Computed properties of CsGaOTe (Pmm2)

This crystal was built from KGaOSe (Pmm2; itself a randomly generated crystal) by replacing K by Cs, then replacing Se by Te.

VASP relaxed the cell in PBEsol, with PBE PAW potentials (O, Ga_d, Te, Cs_sv), a 520 eV cutoff, Gaussian smearing of 0.1 eV. A copy was also relaxed with the machine-learned potential MACE-MPA-0.

Computing times, on virtual CPUs of a shared server
Method | k-points | One run
PBEsol (VASP) | 12×10×6 | 3 min on 1 CPU
TPSS (VASP) | 12×10×6 | 5.4 min on 2 CPUs
MACE-MPA-0 | n/a | under 1 s on 1 CPU
One run is the wall time to compute the 4-atom cell from scratch, at fixed geometry with those k-points, plus any analysis of its bands, orbitals and charges, which differs between methods.

The cell's proportions changed by 29% as it relaxed. The density of states is a broadened average over interpolated bands, and can be 20% or more from the value at the Fermi level itself. The Fermi velocity is from interpolated bands, which at times puts it 10 to 20% too low.

Property | PBEsol | MACE-MPA-0
Formation energy (eV/atom) | −1.016 | −1.060
Volume per atom (Å³) | 28.79 | 30.73
Density of states at E_F (states/eV per atom) | 0.19 | n/a
Mean Fermi velocity (10⁵ m/s) | 9.1 | n/a

It has no band gap in PBEsol.

At 0 K, MACE-MPA-0 finds almost no stiffness against one strain.

The crystal is orthorhombic (Pmm2). Its primitive cell in POSCAR format:
CsGaOTe
1.0
3.3016 0 0
0 4.9962 0
0 0 6.9806
O Cs Ga Te
1 1 1 1
Direct
0.5 0 0.8196
0.5 0.5 0.6167
0 0 0.9643
0 0.5 0.1294